Relaxed structures from a DFT study of an N vacancy near the interface of SiO2 on Si3N4

They can include metastable forms and reference structures, such as a clean host or a free molecule. Learned potentials proposed many of the starting structures, and made any amorphous part.

A periodic cell (H22N161O150Si194, charge +1), relaxed in HSE06:
527
Lattice="11.3 11.3 0 -11.3 11.3 0 0.0291 0.0511 25.4063" pbc="T T T"
Si 1.013 19.253 0.023
O 6.304 10.173 0.142
Si 6.829 8.633 0.218
O -5.031 10.161 0.192
Si -4.448 8.647 0.265
Si 3.194 9.723 0.298
O -0.822 10.598 0.334
O -2.293 17.177 0.329
O -2.318 5.885 0.385
N 1.783 6.469 0.352
N -0.603 7.864 0.444
Si -8.124 9.749 0.37
N 1.773 17.794 0.374
N -0.609 19.173 0.473
O 10.412 10.506 0.558
Si -1.711 13.575 0.731
Si -1.693 2.258 0.781
O 4.968 5.927 0.797
N 4.177 8.371 0.801
O 4.981 17.245 0.828
N -7.155 8.377 0.858
N 1.654 9.261 0.871
O -0.252 14.258 0.956
N 1.608 20.604 0.963
Si 1.126 1.996 1.129
O -0.243 2.927 1.054
N 3.756 11.145 1.077
Si 1.116 13.337 1.079
Si -5.197 16.123 1.133
Si 6.097 16.105 1.107
N -7.551 11.156 1.155
N -3.048 3.09 1.331
Si 3.46 3.813 1.347
Si -5.807 10.927 1.346
Si 5.483 10.908 1.289
Si -1.298 6.602 1.412
N -3.004 14.43 1.398
Si 3.45 15.135 1.353
Si -1.324 17.884 1.398
N -5.043 12.346 1.705
N 6.237 12.339 1.668
O -8.763 13.817 1.712
O 2.518 13.855 1.709
N 6.622 7.987 1.802
N -2.075 12.176 1.839
N -6.232 14.82 1.769
N 5.063 14.821 1.759
N -4.684 7.979 1.852
Si -0.715 11.142 1.893
N -0.099 5.491 1.987
Si 1.517 6.135 1.97
Si 10.554 11.154 2.039
N 9.238 12.215 1.994
N -0.119 16.817 2.027
Si 1.494 17.431 1.986
Si 7.72 12.912 2.136
N 0.633 12.203 2.238
Si -3.536 12.926 2.165
N 0.644 0.858 2.324
N 2.694 4.952 2.346
Si -6.283 8.417 2.405
Si 5.024 8.404 2.361
N 2.684 16.269 2.354
N -4.212 5.284 2.455
N -4.244 16.631 2.499
Si 1.271 9.191 2.563
Si 1.331 20.484 2.659
Si -3.296 3.902 2.839
N 5.17 10.047 2.796
Si -5.801 13.476 2.784
Si 5.475 13.462 2.762
N -2.165 18.415 2.841
H -1.139 20.318 2.849
N -2.154 7.062 2.919
N -0.346 9.778 2.852
N -6.126 10.052 2.855
Si -7.56 11.029 2.942
Si 3.723 11.01 2.87
Si -3.314 15.248 2.878
Si -3.908 6.926 2.956
H -1.059 9.066 2.957
Si -3.916 18.297 2.982
N 1.438 7.539 3.074
N 1.479 18.859 3.102
N -0.545 21.087 3.201
Si -0.305 4.591 3.425
H 3.711 6.755 3.396
N 2.346 10.188 3.49
N -4.256 13.881 3.485
N 7.046 13.854 3.487
Si -0.365 15.998 3.528
H 3.7 18.101 3.495
N 4.44 7.409 3.634
N -8.953 10.198 3.584
N 4.269 12.553 3.631
N -1.801 3.826 3.718
N -6.877 7.47 3.721
N -7.029 12.57 3.68
H -1.46 1.554 3.835
N 0.895 3.411 3.769
Si 0.644 13.03 3.843
N 0.806 14.762 3.77
Si 0.755 1.694 3.935
Si 2.389 4.247 3.87
N -1.925 15.409 3.874
Si 2.334 15.538 3.862
H -1.587 13.399 4.35
Si -1.634 6.67 4.546
N -0.909 12.657 4.468
Si -1.601 18.173 4.494
N -0.782 1.31 4.554
N -0.139 5.934 4.63
N -4.43 7.317 4.597
N 6.848 7.544 4.584
N -0.109 17.381 4.642
N 2.432 5.678 4.734
Si 1.323 6.897 4.711
N 2.443 16.971 4.729
Si 1.389 18.229 4.753
N 1.914 12.455 4.886
N 3.401 3.512 5.026
N -9.348 12.401 5.027
N 3.408 14.814 4.983
Si 5.275 7.176 5.125
Si 1.842 10.728 5.064
Si 3.483 13.149 5.09
H 7.729 13.455 5.147
Si -1.169 21.111 5.144
N -2.838 5.466 5.216
Si -6.013 7.177 5.178
Si -9.358 10.671 5.212
Si -7.772 13.159 5.169
H -3.914 14.053 5.265
Si -2.152 3.97 5.43
N -1.833 19.604 5.373
N -2.695 17.301 5.454
N 0.279 10.435 5.639
Si -2.315 15.666 5.597
N -2.013 7.745 5.847
Si -1.033 11.639 5.778
N 0.404 21.43 5.788
N 8.362 13.691 5.948
Si 3.336 16.279 5.949
Si 3.327 4.998 5.968
N 4.907 5.611 5.955
Si -3.48 6.811 5.952
N 8.986 10.89 5.969
Si 9.752 12.414 6.037
N -3.264 14.304 6.016
N 4.91 16.931 6.028
Si -3.408 18.797 6.061
N 1.74 7.687 6.198
N 2.986 10.128 6.212
N 1.967 19.01 6.206
N -8.111 10.136 6.253
H 5.487 10.618 6.306
N -2.378 10.688 6.268
H -0.226 4.703 6.351
H -5.635 10.685 6.388
H -0.347 16.353 6.423
N 4.898 8.212 6.485
N -0.979 4.076 6.617
N -6.15 8.263 6.552
N 4.174 12.797 6.641
N -7.054 12.847 6.703
N -1.016 15.631 6.655
Si -7.844 8.514 6.811
Si 3.238 8.495 6.752
Si -1.984 9.086 6.874
Si 4.243 11.079 6.908
Si -6.897 11.146 6.96
N 7.452 9.007 7.206
N 2.237 5.161 7.349
N -0.561 12.168 7.314
N 2.312 16.478 7.349
N -0.57 0.846 7.4
N -4.253 6.53 7.421
Si 0.355 10.651 7.354
Si 5.859 16.527 7.425
Si -5.466 16.61 7.39
N -4.347 17.919 7.355
Si 8.038 10.565 7.453
N 6.164 14.762 7.531
Si 0.33 21.869 7.482
Si 7.5 13.629 7.568
Si -3.789 13.875 7.586
Si 1.747 6.778 7.722
N -3.559 9.16 7.746
N -5.212 14.882 7.717
Si 1.907 18.113 7.723
Si 6.141 8.094 7.774
Si -3.281 10.911 7.759
N 6.891 11.996 7.801
Si -4.909 8.125 7.867
N -0.524 9.289 7.926
N -4.44 12.219 7.924
N -9.59 11.51 8.042
Si 4.707 13.799 8.013
N 1.639 11.505 8.118
Si -6.572 13.88 8.111
Si -0.973 15.124 8.243
Si -1.014 3.703 8.278
N 3.07 7.685 8.302
N 0.646 14.457 8.296
N 3.273 18.95 8.321
N -2.318 2.576 8.443
N 0.629 3.123 8.362
Si 0.555 12.794 8.407
Si 0.664 1.472 8.454
N -2.311 14.056 8.517
Si 1.991 4.084 8.645
N 4.222 10.801 8.631
Si 2.014 15.376 8.609
N -6.986 10.874 8.676
N 4.848 5.558 8.772
N 3.34 14.406 8.839
N 0.617 18.425 8.836
N 0.515 6.941 8.933
N -7.997 14.414 8.877
N 4.999 16.783 8.86
N 8.937 10.818 8.953
Si 5.718 11.579 9.122
N -2.374 11.178 9.187
Si -5.563 11.713 9.245
Si 0.458 20.132 9.21
Si 0.235 8.612 9.293
Si 9.52 12.448 9.328
Si -6.907 6.974 9.444
Si 4.222 7.004 9.4
N 5.52 8.147 9.412
Si -8.603 11.025 9.373
Si 2.611 10.954 9.397
N -5.608 8.128 9.471
N -0.985 16.24 9.537
H -6.069 16.312 9.535
N -1.093 4.807 9.571
Si -1.857 12.785 9.584
N 5.157 13.091 9.596
H 5.344 16.215 9.624
N -6.173 13.18 9.727
N 1.691 9.55 9.849
N -0.152 1.03 9.904
N -9.367 9.586 9.884
H -1.896 16.455 9.915
H -1.981 4.886 10.044
N -0.178 12.575 9.966
N 1.774 16.246 10.083
Si 0.315 17.175 10.115
N 1.701 4.848 10.162
Si 0.222 5.731 10.195
N 6.498 10.543 10.184
N -4.775 10.658 10.286
Si -7.702 13.627 10.413
Si 3.636 13.575 10.356
Si 8.122 10.951 10.495
N -8.871 12.338 10.6
N 2.461 12.291 10.619
Si -3.191 11.187 10.68
N 8.537 12.625 10.713
Si -5.367 9.147 10.839
Si 5.826 9.095 10.794
N -0.254 20.115 10.792
N -0.392 8.698 10.887
H -2.383 18.524 10.867
N 3.846 6.484 11.012
H -2.494 7.057 11.018
N -2.829 12.888 10.974
N 3.948 17.78 11.034
Si 0.704 0.804 11.347
Si 2.968 16.336 11.313
Si 2.917 5.027 11.356
Si 0.686 12.171 11.359
Si 1.327 20.534 11.44
Si 1.183 9.22 11.451
N 3.709 14.776 11.647
N -7.634 14.785 11.711
N -0.059 17.676 11.749
Si -1.228 18.977 11.657
N -0.145 6.253 11.825
Si -1.325 7.553 11.759
O 7.007 8.669 11.863
O -4.181 8.763 11.912
N -6.754 9.17 11.911
N 4.447 9.166 11.875
N 8.721 10.628 12.103
N -2.54 10.779 12.238
Si -7.453 7.632 12.311
Si 3.76 7.63 12.297
N -10.237 10.674 12.267
N 0.985 10.692 12.255
Si 9.107 12.353 12.284
N 2.033 8.011 12.381
N 2.131 19.323 12.387
N -0.502 1.533 12.502
Si -2.183 12.496 12.488
N -0.476 12.912 12.582
O 2.242 16.712 12.729
O 2.218 5.418 12.779
Si 1.143 6.622 12.923
Si 7.434 9.878 12.912
N 6.104 11.024 12.928
O -5.701 16.038 12.933
O 5.635 16.026 12.931
Si 1.202 17.948 12.896
Si -3.805 9.953 13.002
N -5.159 11.071 13.022
Si 4.551 14.821 13.213
N -1.638 19.488 13.246
N -1.673 8.169 13.317
Si -6.626 10.244 13.307
Si 4.626 10.234 13.269
Si -6.772 14.832 13.253
O 8.053 12.91 13.41
H -1.101 8.982 13.518
O -7.959 11.148 13.515
O 3.295 11.132 13.493
O 5.429 13.512 13.494
H -1.112 20.323 13.483
O -5.877 13.546 13.589
N 4.675 7.063 13.728
O -3.235 12.966 13.658
N -6.598 7.043 13.752
Si -9.514 10.756 13.796
Si 1.735 10.761 13.779
Si 6.549 12.42 13.811
O -3.809 18.038 13.848
Si -5.255 5.945 13.916
O -3.814 6.745 13.893
Si -4.76 12.46 13.946
Si -5.27 17.27 13.891
Si 0.074 1.83 14.076
Si 0.142 13.196 14.126
O 1.088 3.078 14.214
O 1.192 14.409 14.206
O 0.841 6.902 14.501
Si -2.868 7.943 14.521
O 0.887 18.213 14.477
Si -2.84 19.231 14.451
O 3.554 3.705 14.579
N 7.598 9.423 14.571
N -3.696 9.45 14.648
O -10.347 11.866 14.576
O 0.969 11.888 14.604
O 3.623 15.004 14.575
O 1.535 9.442 14.653
O 1.61 20.739 14.68
N -6.408 9.542 14.886
N 4.886 9.559 14.855
O -1.133 1.987 15.116
Si -6.737 7.915 15.239
Si 4.542 7.935 15.218
O -1.035 13.443 15.182
O -5.073 5.149 15.324
O 6.488 11.836 15.339
O -5.091 16.485 15.308
Si 2.202 3.276 15.396
Si 1.547 8.04 15.439
Si 2.27 14.597 15.413
Si 1.585 19.33 15.449
O -4.875 11.839 15.457
Si -4.982 10.201 15.625
Si 6.338 10.207 15.559
O 3.07 7.654 15.799
O 3.097 18.916 15.828
O -2.137 19.059 15.896
O -2.175 7.77 15.965
O -8.895 13.171 16.229
O 2.438 13.187 16.249
O -5.618 7.398 16.32
O 5.648 7.418 16.314
O 1.537 4.368 16.444
O 1.575 15.686 16.451
Si -1.093 1.943 16.725
Si -4.935 5.964 16.71
Si -4.945 17.291 16.697
O -0.75 5.842 16.84
Si -1.043 13.299 16.783
O -0.754 17.12 16.82
O 0.835 8.265 16.861
O 0.869 19.554 16.874
Si -1.98 6.801 17.239
O -5.134 9.977 17.235
O 6.201 10.029 17.178
O 8.737 12.814 17.171
O -2.534 12.875 17.163
Si -1.967 18.114 17.199
O 0.08 0.98 17.258
O -0.783 3.381 17.334
O -3.443 6.086 17.33
O 0.1 12.277 17.266
O -3.446 17.433 17.297
Si 0.197 4.645 17.358
Si -9.615 12.208 17.37
Si 1.704 12.208 17.374
Si 0.245 15.982 17.383
O -9.331 10.59 17.497
O 1.971 10.586 17.495
O -0.691 14.686 17.489
O -5.784 16.441 17.745
O 5.496 16.44 17.751
Si 1.215 9.261 18.093
Si 1.24 20.557 18.108
O -6.613 14.11 18.407
O 4.699 14.111 18.406
Si -3.314 13.095 18.548
Si -5.458 10.782 18.611
Si 5.852 10.786 18.577
Si 7.982 13.097 18.556
O -4.012 14.555 18.612
O 7.294 14.564 18.599
O -1.62 18.832 18.63
O -1.638 7.514 18.666
O -0.21 9.698 18.734
O 4.395 11.476 18.73
O -4.45 12.006 18.698
O 6.839 12.02 18.737
O -9.034 12.89 18.721
O 2.279 12.883 18.733
Si -5.484 15.222 18.744
Si 5.821 15.226 18.75
O -6.91 11.478 18.758
O -0.18 20.99 18.762
O 0.532 4.946 18.896
O 0.607 16.388 18.891
Si 3.841 12.947 19.136
Si -7.474 12.951 19.14
O 2.078 8.389 19.183
O 2.114 19.713 19.214
Si -1.322 8.847 19.551
Si -1.313 20.145 19.554
O -2.24 12.783 19.706
O 9.054 12.816 19.724
O -2.743 9.567 19.791
O 8.566 9.571 19.765
O -5.267 9.845 19.927
O 6.042 9.824 19.875
O 3.787 6.524 20.207
O -5.572 15.926 20.187
O 5.755 15.946 20.189
O 3.834 17.873 20.242
Si 0.693 4.917 20.495
Si 2.46 7.44 20.459
Si 0.738 16.269 20.492
Si 2.502 18.777 20.5
O -7.414 13.384 20.695
O 3.915 13.395 20.688
O 1.84 15.114 20.735
O 1.798 3.774 20.776
Si 7.357 9.828 20.826
O 1.256 6.406 20.865
Si -3.941 9.841 20.86
O 1.303 17.744 20.922
Si 4.799 5.592 21.084
O -0.699 8.744 21.058
Si 4.837 16.912 21.099
O -0.727 20.062 21.09
Si -2.336 12.281 21.239
Si 8.946 12.285 21.246
O -0.684 4.513 21.311
O -0.649 15.843 21.279
Si 3.1 3.21 21.542
O -3.642 11.323 21.496
O 7.653 11.304 21.48
Si 3.128 14.534 21.518
O -1.072 11.356 21.622
O 10.227 11.377 21.622
O 2.825 8.411 21.715
O 2.855 19.746 21.768
O 3.968 4.511 21.971
O -5.529 6.531 22.02
O 5.733 6.535 21.978
O -4.061 8.715 22.025
O 7.239 8.694 21.982
O -2.344 13.7 22.02
O 3.996 15.829 21.969
Si -0.476 9.952 22.145
O 8.921 13.685 22.064
Si -0.469 21.284 22.157
O -10.186 10.274 22.372
O 1.101 10.253 22.379
Si -1.277 14.852 22.444
Si -1.299 3.53 22.481
O 2.641 13.77 22.831
Si -4.516 7.415 22.9
Si 6.762 7.4 22.857
O -8.676 13.735 22.86
O -0.065 2.664 23.05
Si -9.136 9.218 22.996
Si 2.159 9.18 22.958
O -0.037 14 23.016
O -3.241 6.496 23.317
O -3.274 17.768 23.275
O -1.185 9.456 23.509
O -1.124 20.872 23.581
Si 1.364 2.914 23.719
O -2.02 4.311 23.712
Si 1.386 14.25 23.693
O -2.023 15.623 23.661
O 1.415 4.59 23.793
O 1.243 8.127 23.793
O 1.436 15.93 23.779
O 1.242 19.484 23.845
O 3.649 6.515 24.013
O 3.652 17.863 24.044
O -8.137 9.846 24.129
O 3.194 9.802 24.054
N -5.218 7.811 24.422
N 6.063 7.8 24.372
Si -3.012 16.646 24.425
Si -3.002 5.359 24.454
Si 2.518 5.48 24.598
Si 2.52 16.815 24.609
H 9.543 13.049 24.842
H -1.853 13.183 24.757
O 1.482 13.207 24.93
O 1.428 1.864 24.966
O -4.41 4.764 25.051
Si 4.675 7.16 25.128
Si -1.357 9.276 25.098
O -4.397 16.054 25.073
Si -1.381 20.557 25.133
O 3.329 4.211 25.207
Si -6.62 7.184 25.167
O 3.342 15.555 25.215
O 8.4 8.858 25.284
Si 1.053 7.981 25.383
O -2.879 8.906 25.374
